Relaxed surfaces of BiZr9Te17 (P3m1)

Miller indices refer to the conventional cell with roughly a = 12.0 Å, c = 6.9 Å. A slab's termination, or an adsorbate's site, needn't be the most stable one. Unless it was free, the lattice is the bulk crystal's, which may come from another functional.

A (0001) slab with N2 added as an adsorbate (Bi2N2Te34Zr18), relaxed in r2SCAN with the first 27 atoms held:
56
Lattice="12.0378 0 0 -6.0189 10.4251 0 0 0 25.5998" pbc="T T F"
Bi 0 0 6.231
Te 3.999 0.012 6.392
Te 8.039 0.012 6.392
Te 2.01 3.457 6.392
Te 6.019 3.475 6.412
Te 10.028 3.457 6.392
Te 0 6.95 6.396
Te 4.03 6.955 6.392
Te 8.008 6.955 6.392
Zr 0 2.299 8.174
Zr 4.011 2.316 8.177
Zr 8.027 2.316 8.177
Zr -2.011 5.789 8.157
Zr 2.011 5.789 8.157
Zr 6.019 5.794 8.177
Zr -4.028 9.276 8.174
Zr 0 9.272 8.157
Zr 4.028 9.276 8.174
Te 2.002 1.156 9.943
Te 6.019 1.153 9.936
Te 10.035 1.156 9.943
Te 0 4.633 9.921
Te 4.008 4.636 9.936
Te 8.03 4.636 9.936
Te -2.006 8.108 9.921
Te 2.006 8.108 9.921
Te 6.019 8.113 9.943
Bi 0 0 13.215
Te 3.998 0.007 13.37
Te 8.039 0.007 13.371
Te 2.004 3.459 13.371
Te 6.019 3.475 13.376
Te 10.033 3.459 13.371
Te 0 6.95 13.369
Te 4.026 6.96 13.371
Te 8.012 6.959 13.37
Zr 4.012 2.316 15.137
Zr 8.026 2.316 15.138
Zr -2.009 5.79 15.13
Zr 2.009 5.79 15.13
Zr 6.019 5.793 15.137
Zr 0 9.27 15.13
Zr 0 2.296 15.153
Zr -4.03 9.277 15.152
Zr 4.03 9.277 15.153
Te 2.017 1.164 16.92
Te 6.019 1.153 16.903
Te 10.021 1.164 16.921
Te 0 4.637 16.899
Te 4.008 4.636 16.903
Te 8.029 4.636 16.903
Te -2.004 8.107 16.899
Te 2.003 8.107 16.899
Te 6.019 8.096 16.92
N -5.399 10.067 20.498
N 11.721 0.183 20.65
